Relaxed surfaces of Sc3C4 (P4/mnc)

Miller indices refer to the conventional cell with roughly a = 7.5 Å, c = 15.1 Å. A slab's termination, or an adsorbate's site, needn't be the most stable one. Unless it was free, the lattice is the bulk crystal's, which may come from another functional.

A (101) slab (80 C and 60 Sc atoms), relaxed in r2SCAN with the first 52 atoms held:
140
Lattice="7.5023 0 0 0 16.802 0 0 0 28.1465" pbc="T T F"
Sc 0.726 1.036 11.673
Sc 3.025 9.437 11.673
C 6.055 6.496 11.916
C 5.199 14.897 11.916
Sc 5.906 3.295 11.975
Sc 5.347 11.696 11.975
C 2.954 0.685 12.378
Sc 3.751 5.903 12.438
C 0.797 9.086 12.378
Sc 0 14.304 12.438
C 0.731 3.313 12.763
C 3.02 11.714 12.763
Sc 5.24 0.351 13.048
C 1.124 4.562 13.025
Sc 6.013 8.752 13.048
C 2.627 12.963 13.025
Sc 3.001 2.668 13.232
C 1.448 5.843 13.225
Sc 0.75 11.069 13.232
C 2.304 14.244 13.225
C 3.751 7.854 13.411
C 0 16.255 13.411
C 0 0.6 13.984
C 3.751 9.001 13.984
C 5.199 2.611 14.17
Sc 6.752 5.786 14.163
C 6.055 11.012 14.17
Sc 4.502 14.187 14.163
Sc 1.489 8.103 14.347
Sc 2.262 16.504 14.347
C 4.875 3.891 14.37
C 6.378 12.292 14.37
C 4.482 5.141 14.632
C 6.771 13.542 14.632
Sc 0 2.551 14.957
C 6.705 7.769 15.017
Sc 3.751 10.952 14.957
C 4.548 16.17 15.017
Sc 2.155 5.158 15.42
Sc 1.596 13.559 15.42
C 2.304 1.958 15.478
C 1.448 10.359 15.478
Sc 4.477 7.417 15.722
Sc 6.776 15.818 15.722
C 0 4.641 16
C 3.751 13.042 16
Sc 4.502 1.243 16.088
Sc 6.752 9.644 16.088
C 2.276 7.108 16.34
C 1.475 15.509 16.34
C 2.627 2.887 16.381
C 1.124 11.288 16.381
Sc 4.587 0.676 7.53
Sc 6.666 9.077 7.53
C 4.793 7.525 7.746
C 6.46 15.926 7.746
Sc 2.449 3.094 7.839
Sc 1.302 11.495 7.839
C 5.383 6.371 7.889
C 5.871 14.772 7.889
C 6.802 0.394 7.957
C 4.451 8.795 7.957
C 4.474 2.685 8.319
C 6.78 11.086 8.319
Sc 7.47 5.983 8.478
Sc 3.784 14.384 8.478
Sc 1.494 0.092 8.681
C 2.212 5.239 8.722
Sc 2.257 8.493 8.681
C 1.54 13.64 8.722
Sc 6.709 2.329 9.13
Sc 4.545 10.73 9.13
Sc 4.523 4.653 9.34
C 0.063 7.998 9.262
Sc 6.73 13.054 9.34
C 3.689 16.399 9.262
C 1.482 2.113 9.52
C 2.269 10.514 9.52
C 2.544 6.182 9.605
C 1.207 14.583 9.605
Sc 5.326 7.787 10.036
Sc 5.927 16.188 10.036
C 6.778 4.58 10.168
C 4.476 12.981 10.168
Sc 3.747 1.69 10.374
C 3 7.144 10.435
Sc 0.004 10.091 10.374
C 0.752 15.545 10.435
Sc 1.603 3.975 10.669
Sc 2.148 12.376 10.669
C 6.036 1.352 11.021
C 6.377 5.573 11.002
C 5.217 9.753 11.021
C 4.876 13.974 11.002
Sc 0.776 7.215 11.344
Sc 2.975 15.616 11.344
C 3.758 3.814 11.382
C 7.495 12.215 11.382
Sc 5.361 4.497 16.689
Sc 5.892 12.898 16.689
C 6.759 1.207 16.872
C 4.495 9.608 16.872
Sc 0.002 6.763 17.06
Sc 3.749 15.164 17.06
C 3.02 3.866 17.215
C 0.731 12.267 17.215
Sc 1.571 0.648 17.359
Sc 2.18 9.049 17.359
C 6.363 2.219 17.658
C 4.891 10.62 17.658
C 5.234 6.364 17.791
C 6.02 14.765 17.791
Sc 0.778 3.857 18.079
Sc 2.973 12.258 18.079
C 3.846 0.457 18.222
C 7.407 8.858 18.222
Sc 3.042 6.054 18.439
Sc 0.709 14.455 18.439
C 5.997 3.155 18.514
C 5.256 11.556 18.514
Sc 5.24 8.377 18.655
Sc 6.014 16.778 18.655
Sc 3.679 2.665 19.037
Sc 0.072 11.066 19.037
C 0.686 5.799 19.09
C 3.065 14.2 19.09
C 1.561 2.099 19.433
C 3.063 8.064 19.4
C 2.19 10.5 19.433
C 0.688 16.465 19.4
Sc 6.083 5.264 19.531
Sc 5.171 13.665 19.531
C 1.006 0.94 19.605
C 2.746 9.341 19.605
Sc 0.892 7.757 19.879
Sc 2.859 16.158 19.879
C 3.837 4.564 20.31
C 7.416 12.965 20.31
C 4.398 5.495 20.943
C 6.856 13.896 20.943

A (210) slab (160 C and 120 Sc atoms), relaxed in r2SCAN with the first 112 atoms held:
280
Lattice="15.0341 0 0 0 16.7758 0 0 0 28.679" pbc="T T F"
Sc 0 15.46 11.781
C 2.523 15.474 11.82
C 12.511 15.474 11.82
C 0 13.116 12.073
Sc 2.156 13.128 12.202
Sc 12.878 13.128 12.202
C 3.759 15.268 12.285
C 11.276 15.268 12.285
Sc 0 10.736 12.425
C 2.523 10.775 12.411
C 12.511 10.775 12.411
C 3.759 11.24 12.618
C 11.276 11.24 12.618
C 4.994 11.736 12.732
C 10.04 11.736 12.732
C 4.994 1.622 12.794
C 10.04 1.622 12.794
Sc 7.517 1.657 12.771
C 4.994 5.039 12.843
Sc 7.517 5.016 12.809
C 10.04 5.039 12.843
C 0.641 8.388 12.788
Sc 2.822 8.388 12.788
C 5.158 8.388 12.788
Sc 7.517 8.388 12.788
C 9.876 8.388 12.788
Sc 12.213 8.388 12.788
C 14.393 8.388 12.788
Sc 7.517 11.759 12.767
Sc 7.517 15.119 12.804
C 4.994 15.154 12.781
C 10.04 15.154 12.781
C 3.759 5.535 12.957
C 11.276 5.535 12.957
Sc 0 6.04 13.15
C 2.523 6 13.164
C 12.511 6 13.164
C 3.759 1.508 13.29
C 11.276 1.508 13.29
Sc 2.156 3.648 13.373
Sc 12.878 3.648 13.373
C 0 3.66 13.502
Sc 0 1.315 13.795
C 2.523 1.301 13.755
C 12.511 1.301 13.755
Sc 2.156 15.684 14.172
Sc 12.878 15.684 14.172
C 0 15.813 14.16
C 7.517 3.357 14.412
Sc 5.361 6.796 14.422
Sc 9.673 6.796 14.422
Sc 5.361 10.023 14.38
Sc 9.673 10.023 14.38
Sc 5.361 3.27 14.508
Sc 9.673 3.27 14.508
C 7.517 6.708 14.519
C 7.517 10.119 14.467
Sc 0 13.421 14.465
C 2.359 13.421 14.465
Sc 4.696 13.421 14.465
C 6.876 13.421 14.465
C 8.158 13.421 14.465
Sc 10.339 13.421 14.465
C 12.675 13.421 14.465
C 7.517 16.722 14.463
Sc 5.361 0.043 14.551
Sc 9.673 0.043 14.551
C 0 11.028 14.77
Sc 2.156 11.157 14.758
Sc 12.878 11.157 14.758
Sc 0 8.75 15.136
C 2.523 8.764 15.175
C 12.511 8.764 15.175
C 0 6.405 15.428
Sc 2.156 6.418 15.557
Sc 12.878 6.418 15.557
C 3.759 8.557 15.64
C 11.276 8.557 15.64
Sc 0 4.026 15.781
C 2.523 4.065 15.767
C 12.511 4.065 15.767
C 3.759 4.53 15.973
C 11.276 4.53 15.973
C 0.641 1.678 16.143
Sc 2.822 1.678 16.143
C 5.158 1.678 16.143
Sc 7.517 1.678 16.143
C 9.876 1.678 16.143
Sc 12.213 1.678 16.143
C 14.393 1.678 16.143
C 4.994 5.026 16.087
Sc 7.517 5.049 16.122
C 10.04 5.026 16.087
C 4.994 8.444 16.136
C 10.04 8.444 16.136
C 4.994 11.687 16.149
Sc 7.517 11.722 16.126
C 10.04 11.687 16.149
Sc 7.517 8.409 16.159
C 4.994 15.105 16.199
Sc 7.517 15.082 16.164
C 10.04 15.105 16.199
C 3.759 15.601 16.312
C 11.276 15.601 16.312
Sc 0 16.105 16.505
C 2.523 16.066 16.519
C 12.511 16.066 16.519
C 3.759 11.574 16.645
C 11.276 11.574 16.645
Sc 2.156 13.713 16.728
Sc 12.878 13.713 16.728
C 0 13.725 16.858
C 6.89 9.831 7.444
C 8.144 9.831 7.444
Sc 2.064 12.09 7.369
Sc 12.97 12.09 7.369
C 0 12.099 7.58
C 2.46 9.977 7.8
C 12.574 9.977 7.8
Sc 5.446 0.011 7.878
Sc 9.588 0.011 7.878
Sc 0 9.911 7.89
Sc 5.464 13.481 7.856
Sc 9.57 13.481 7.856
C 7.517 0.153 7.963
Sc 4.652 9.992 7.969
Sc 10.382 9.992 7.969
C 7.517 13.337 8.014
Sc 2.13 7.695 8.093
Sc 12.904 7.695 8.093
C 0 7.659 8.187
C 2.348 5.372 8.373
C 12.686 5.372 8.373
Sc 0 5.366 8.547
C 0 2.998 8.81
C 3.598 5.273 8.833
C 11.436 5.273 8.833
Sc 2.164 3.092 8.897
Sc 12.87 3.092 8.897
C 2.515 0.743 9.087
C 12.52 0.743 9.087
Sc 0 0.775 9.178
C 0.631 15.132 9.234
C 14.403 15.132 9.234
C 3.768 1.174 9.267
C 11.266 1.174 9.267
C 5.14 15.101 9.337
C 9.894 15.101 9.337
C 5.032 1.594 9.411
C 10.002 1.594 9.411
C 4.991 11.756 9.408
C 10.043 11.756 9.408
Sc 7.517 15.113 9.449
C 5.037 8.446 9.505
C 9.998 8.446 9.505
Sc 7.517 8.483 9.505
Sc 7.517 11.761 9.474
C 3.745 12.254 9.516
C 11.289 12.254 9.516
Sc 2.835 15.193 9.52
Sc 12.199 15.193 9.52
Sc 7.517 1.592 9.578
C 4.693 5.185 9.558
C 10.341 5.185 9.558
Sc 7.517 5.016 9.669
Sc 0 12.711 9.724
C 2.521 12.74 9.685
C 12.513 12.74 9.685
C 3.789 8.272 9.934
C 11.245 8.272 9.934
Sc 2.153 10.322 10.038
Sc 12.881 10.322 10.038
C 0 10.332 10.171
C 2.56 7.987 10.392
C 12.474 7.987 10.392
Sc 0 7.994 10.485
Sc 2.227 5.604 10.81
Sc 12.807 5.604 10.81
C 0 5.722 10.807
Sc 4.706 3.378 11.046
Sc 10.328 3.378 11.046
C 7.517 6.653 10.965
C 7.517 10.03 11.016
C 2.348 3.345 11.119
C 12.686 3.345 11.119
Sc 0 3.379 11.137
C 6.86 3.377 11.086
C 8.174 3.377 11.086
Sc 5.364 13.503 11.071
Sc 9.67 13.503 11.071
Sc 5.358 16.752 11.07
Sc 9.676 16.752 11.07
C 7.517 0.051 11.164
Sc 5.315 6.742 11.162
Sc 9.719 6.742 11.162
Sc 5.345 9.984 11.215
Sc 9.689 9.984 11.215
C 7.517 13.4 11.18
C 0 0.937 11.394
Sc 2.163 1.124 11.426
Sc 12.871 1.124 11.426
Sc 0 11.373 17.106
C 2.508 11.371 17.109
C 12.526 11.371 17.109
Sc 2.164 8.95 17.499
Sc 12.871 8.95 17.499
C 0 9.151 17.548
C 7.517 13.431 17.746
Sc 5.31 0.128 17.812
Sc 9.724 0.128 17.812
Sc 5.249 3.313 17.809
Sc 9.785 3.313 17.809
Sc 0 6.697 17.799
C 2.33 6.733 17.793
C 6.86 6.706 17.85
C 8.174 6.706 17.85
C 12.704 6.733 17.793
C 7.517 10.037 17.784
Sc 5.338 13.351 17.829
Sc 9.696 13.351 17.829
C 7.517 0.054 17.914
C 7.517 3.452 17.947
Sc 4.688 6.673 17.873
Sc 10.346 6.673 17.873
Sc 5.359 10.095 17.86
Sc 9.675 10.095 17.86
Sc 2.236 4.396 18.234
Sc 12.798 4.396 18.234
Sc 0 1.989 18.338
C 0 4.231 18.28
C 2.812 1.902 18.533
C 12.222 1.902 18.533
C 0 16.449 18.773
Sc 2.154 16.476 18.788
Sc 12.88 16.476 18.788
Sc 0 14.113 19.014
C 2.555 14.143 19.128
C 12.479 14.143 19.128
C 3.993 1.756 19.18
C 11.041 1.756 19.18
Sc 7.517 1.702 19.345
C 4.553 4.924 19.341
C 10.481 4.924 19.341
Sc 7.517 5.062 19.26
C 3.786 14.621 19.333
C 11.248 14.621 19.333
Sc 7.517 15.047 19.305
Sc 7.517 8.49 19.355
Sc 2.817 11.718 19.36
Sc 12.217 11.718 19.36
C 5.041 15.053 19.415
C 9.993 15.053 19.415
C 5.251 1.686 19.526
C 9.783 1.686 19.526
C 5.02 8.494 19.514
C 10.015 8.494 19.514
Sc 7.517 11.767 19.525
C 3.764 8.944 19.654
C 11.27 8.944 19.654
C 5.12 11.786 19.665
C 9.914 11.786 19.665
Sc 0 9.334 19.753
C 2.516 9.39 19.833
C 12.518 9.39 19.833
C 0.632 11.818 19.787
C 14.402 11.818 19.787
Sc 2.201 7.031 20.006
Sc 12.833 7.031 20.006
C 3.497 4.865 20.148
C 11.537 4.865 20.148
C 0 7.134 20.116
Sc 0 4.926 20.445
C 2.254 4.843 20.586
C 12.78 4.843 20.586
C 7.517 13.636 20.944
C 7.517 9.931 20.976
Sc 5.451 10.065 21.043
Sc 9.583 10.065 21.043
Sc 5.451 13.52 21.001
Sc 9.583 13.52 21.001

A (001) slab (40 C and 30 Sc atoms), relaxed in r2SCAN with the first 25 atoms held:
70
Lattice="7.5023 0 0 0 7.5023 0 0 0 28.4191" pbc="T T F"
C 3.751 3.751 12.17
Sc 0 0 12.811
C 2.276 0.797 12.811
Sc 4.477 1.489 12.811
C 6.705 2.276 12.811
Sc 1.489 3.025 12.811
Sc 6.013 4.477 12.811
C 0.797 5.226 12.811
Sc 3.025 6.013 12.811
C 5.226 6.705 12.811
C 3.751 3.751 13.452
Sc 2.155 0.75 14.967
Sc 6.752 2.155 14.967
Sc 0.75 5.347 14.967
Sc 5.347 6.752 14.967
C 0 0 15.17
C 4.482 1.448 15.335
C 1.448 3.02 15.335
C 6.055 4.482 15.335
C 3.02 6.055 15.335
Sc 3.751 3.751 15.633
C 4.875 1.124 16.57
C 1.124 2.627 16.57
C 6.378 4.875 16.57
C 2.627 6.378 16.57
C 3.751 3.751 7.588
C 5.256 0.699 7.698
Sc 3.018 1.614 7.651
C 0.699 2.246 7.698
Sc 5.888 3.018 7.651
Sc 1.614 4.484 7.651
C 6.803 5.256 7.698
Sc 4.484 5.888 7.651
C 2.246 6.803 7.698
Sc 0 0 8.165
C 4.964 1.079 8.957
C 1.079 2.538 8.957
C 6.423 4.964 8.957
C 2.538 6.423 8.957
Sc 3.751 3.751 10.043
C 4.44 1.425 10.149
C 1.425 3.062 10.149
C 6.077 4.44 10.149
C 3.062 6.077 10.149
C 0 0 10.392
Sc 2.166 0.764 10.671
Sc 6.739 2.166 10.671
Sc 0.764 5.336 10.671
Sc 5.336 6.739 10.671
Sc 0 0 17.552
C 5.232 0.711 17.785
C 0.711 2.27 17.785
C 6.791 5.232 17.785
C 2.27 6.791 17.785
C 3.751 3.751 17.939
Sc 2.99 1.609 18.146
Sc 5.894 2.99 18.146
Sc 1.609 4.512 18.146
Sc 4.512 5.894 18.146
C 0 0 19.919
C 2.992 1.47 20.228
C 6.032 2.992 20.228
C 1.47 4.511 20.228
C 4.511 6.032 20.228
Sc 5.132 0.773 20.326
Sc 0.773 2.37 20.326
Sc 3.751 3.751 20.297
Sc 6.729 5.132 20.326
Sc 2.37 6.729 20.326
C 0 0 21.178

A (100) slab (80 C and 60 Sc atoms), relaxed in r2SCAN:
140
Lattice="7.5023 0 0 0 15.0341 0 0 0 30.706" pbc="T T F"
C 6.516 0 7.598
Sc 6.606 2.078 7.603
Sc 6.606 12.956 7.603
C 4.469 2.421 8.245
C 4.469 12.613 8.245
Sc 4.478 0 8.402
C 4.812 3.679 8.561
C 4.812 11.355 8.561
Sc 2.278 2.133 9.033
Sc 2.278 12.901 9.033
C 2.36 0 9.105
C 5.26 4.81 9.063
Sc 5.446 7.517 9.132
C 5.26 10.224 9.063
C 0.092 6.873 9.539
C 0.092 8.161 9.539
C 0.065 2.399 9.576
C 0.065 12.635 9.576
Sc 0.053 0 9.673
Sc 7.448 4.698 9.891
Sc 7.448 10.336 9.891
Sc 5.353 2.196 10.467
Sc 5.353 12.838 10.467
C 5.261 0 10.56
C 2.226 5.039 10.561
Sc 2.149 7.517 10.57
C 2.226 9.995 10.561
C 2.57 3.805 10.878
C 2.57 11.229 10.878
C 4.54 7.517 11.025
C 3.028 2.562 11.165
C 3.028 12.472 11.165
Sc 3.046 0 11.266
Sc 4.448 5.343 11.27
Sc 4.448 9.691 11.27
Sc 0.783 2.136 11.879
Sc 0.783 12.898 11.879
C 0.804 0 12.017
C 6.746 5.056 12.048
Sc 6.763 7.517 12.048
C 6.746 9.979 12.048
C 6.396 3.787 12.325
C 6.396 11.247 12.325
C 1.472 7.517 12.642
Sc 6.011 0 12.737
C 6.09 2.541 12.703
C 6.09 12.494 12.703
Sc 1.59 5.354 12.776
Sc 1.59 9.68 12.776
C 3.765 0.647 13.496
Sc 3.752 2.811 13.471
C 3.755 5.176 13.483
Sc 3.744 7.517 13.51
C 3.755 9.858 13.483
Sc 3.752 12.223 13.471
C 3.765 14.387 13.496
Sc 1.513 0 14.194
C 1.441 2.518 14.195
Sc 5.896 5.352 14.225
C 6.029 7.517 14.231
Sc 5.896 9.682 14.225
C 1.441 12.516 14.195
C 1.128 3.751 14.609
C 1.128 11.283 14.609
C 0.738 4.985 14.946
C 0.738 10.05 14.946
C 6.706 0 14.981
Sc 0.723 7.517 15.006
Sc 6.759 2.157 15.064
Sc 6.759 12.877 15.064
Sc 3.008 5.36 15.642
Sc 3.008 9.674 15.642
Sc 4.474 0 15.7
C 2.955 7.517 15.725
C 4.489 2.532 15.76
C 4.489 12.502 15.76
C 4.879 3.766 16.097
C 4.879 11.268 16.097
C 2.278 0 16.475
Sc 2.145 2.165 16.481
C 5.193 4.999 16.511
Sc 5.264 7.517 16.512
C 5.193 10.035 16.511
Sc 2.145 12.869 16.481
Sc 7.495 0 17.196
C 0.004 2.341 17.223
Sc 0.001 4.706 17.235
C 0.013 6.87 17.21
C 0.013 8.164 17.21
Sc 0.001 10.328 17.235
C 0.004 12.693 17.223
Sc 5.342 2.163 17.93
Sc 5.342 12.872 17.93
C 2.339 4.976 18.003
Sc 2.26 7.517 17.97
C 2.339 10.058 18.003
C 5.223 0 18.064
C 2.645 3.73 18.381
C 2.645 11.304 18.381
Sc 3.012 0 18.658
C 2.995 2.461 18.658
C 4.555 7.517 18.689
C 2.995 12.573 18.658
Sc 4.534 5.381 18.827
Sc 4.534 9.653 18.827
Sc 0.696 2.174 19.436
Sc 6.797 7.517 19.44
Sc 0.696 12.86 19.436
C 6.779 4.955 19.541
C 6.779 10.079 19.541
C 0.788 0 19.681
C 6.321 3.712 19.828
C 6.321 11.322 19.828
Sc 5.9 0 20.136
C 5.978 2.478 20.145
C 1.51 7.517 20.146
C 5.978 12.556 20.145
Sc 1.601 5.321 20.239
Sc 1.601 9.713 20.239
Sc 3.697 2.819 20.815
Sc 3.697 12.215 20.815
Sc 3.805 7.517 21.033
C 3.816 5.118 21.13
C 3.816 9.916 21.13
C 3.844 0.644 21.167
C 3.844 14.39 21.167
Sc 1.695 0 21.574
C 1.509 2.707 21.643
C 6.111 7.517 21.601
C 1.509 12.328 21.643
Sc 6.029 5.384 21.673
Sc 6.029 9.65 21.673
C 1.061 3.838 22.145
C 1.061 11.196 22.145
Sc 0.727 7.517 22.304
C 0.718 5.096 22.461
C 0.718 9.938 22.461
Sc 2.855 5.439 23.103
C 2.764 7.517 23.108
Sc 2.855 9.595 23.103

A (101) slab (80 C and 60 Sc atoms), relaxed in r2SCAN with the first 56 atoms held:
140
Lattice="7.5023 0 0 0 16.802 0 0 0 28.5102" pbc="T T F"
Sc 0.726 1.036 11.673
Sc 3.025 9.437 11.673
C 6.055 6.496 11.916
C 5.199 14.897 11.916
Sc 5.906 3.295 11.975
Sc 5.347 11.696 11.975
C 2.954 0.685 12.378
Sc 3.751 5.903 12.438
C 0.797 9.086 12.378
Sc 0 14.304 12.438
C 0.731 3.313 12.763
C 3.02 11.714 12.763
Sc 5.24 0.351 13.048
C 1.124 4.562 13.025
Sc 6.013 8.752 13.048
C 2.627 12.963 13.025
Sc 3.001 2.668 13.232
C 1.448 5.843 13.225
Sc 0.75 11.069 13.232
C 2.304 14.244 13.225
C 3.751 7.854 13.411
C 0 16.255 13.411
C 0 0.6 13.984
C 3.751 9.001 13.984
C 5.199 2.611 14.17
Sc 6.752 5.786 14.163
C 6.055 11.012 14.17
Sc 4.502 14.187 14.163
Sc 1.489 8.103 14.347
Sc 2.262 16.504 14.347
C 4.875 3.891 14.37
C 6.378 12.292 14.37
C 4.482 5.141 14.632
C 6.771 13.542 14.632
Sc 0 2.551 14.957
C 6.705 7.769 15.017
Sc 3.751 10.952 14.957
C 4.548 16.17 15.017
Sc 2.155 5.158 15.42
Sc 1.596 13.559 15.42
C 2.304 1.958 15.478
C 1.448 10.359 15.478
Sc 4.477 7.417 15.722
Sc 6.776 15.818 15.722
C 0 4.641 16
C 3.751 13.042 16
Sc 4.502 1.243 16.088
Sc 6.752 9.644 16.088
C 2.276 7.108 16.34
C 1.475 15.509 16.34
C 2.627 2.887 16.381
C 1.124 11.288 16.381
Sc 5.347 4.488 16.763
Sc 5.906 12.889 16.763
C 6.771 1.255 16.885
C 4.482 9.656 16.885
Sc 4.7 0.749 7.515
Sc 6.554 9.15 7.515
C 4.751 7.491 7.73
C 6.502 15.892 7.73
C 5.347 6.337 7.826
C 5.906 14.738 7.826
C 6.874 0.351 7.954
C 4.379 8.752 7.954
C 4.756 2.588 8.416
C 6.498 10.989 8.416
Sc 7.443 5.979 8.452
Sc 3.81 14.38 8.452
Sc 1.501 0.121 8.773
Sc 2.25 8.522 8.773
C 2.125 5.495 8.877
C 1.626 13.896 8.877
Sc 4.421 4.54 9.095
Sc 6.832 12.941 9.095
Sc 6.774 2.301 9.161
C 0.045 8.016 9.197
Sc 4.479 10.702 9.161
C 3.706 16.417 9.197
C 1.417 1.99 9.778
C 2.605 6.325 9.767
C 2.334 10.391 9.778
C 1.147 14.726 9.767
Sc 5.314 7.797 10.039
Sc 5.94 16.198 10.039
C 6.762 4.62 10.15
C 4.492 13.021 10.15
Sc 3.749 1.718 10.317
Sc 0.002 10.119 10.317
Sc 1.619 3.942 10.581
C 3.049 7.292 10.584
Sc 2.133 12.343 10.581
C 0.702 15.694 10.584
C 6.379 5.58 10.999
C 4.875 13.981 10.999
C 6.015 1.33 11.088
C 5.238 9.731 11.088
Sc 0.782 7.221 11.327
Sc 2.969 15.622 11.327
C 3.747 3.813 11.374
C 0.005 12.214 11.374
Sc 7.462 6.768 17.046
Sc 3.792 15.169 17.046
C 3.006 3.894 17.206
C 0.745 12.295 17.206
Sc 1.58 0.641 17.34
Sc 2.171 9.042 17.34
C 6.322 2.245 17.691
C 4.932 10.646 17.691
C 5.246 6.386 17.852
C 6.007 14.787 17.852
Sc 0.71 3.81 17.978
Sc 3.041 12.211 17.978
C 3.803 0.424 18.23
C 7.451 8.825 18.23
Sc 3.044 6.096 18.353
Sc 0.708 14.497 18.353
C 6.008 3.188 18.572
C 5.245 11.589 18.572
Sc 6.018 0.009 18.668
Sc 5.235 8.41 18.668
Sc 3.729 2.647 18.948
Sc 0.022 11.048 18.948
C 0.739 5.645 19.351
C 2.999 8.263 19.392
C 3.012 14.046 19.351
C 0.753 16.664 19.392
Sc 5.936 5.225 19.6
Sc 5.317 13.626 19.6
C 1.079 1.114 19.704
C 2.672 9.515 19.704
C 1.543 2.345 19.845
C 2.209 10.746 19.845
Sc 0.88 7.796 19.89
Sc 2.871 16.197 19.89
C 3.837 4.496 20.154
C 7.417 12.897 20.154
Sc 1.757 4.405 20.805
Sc 1.994 12.806 20.805
C 3.834 5.474 21.008
C 7.42 13.875 21.008
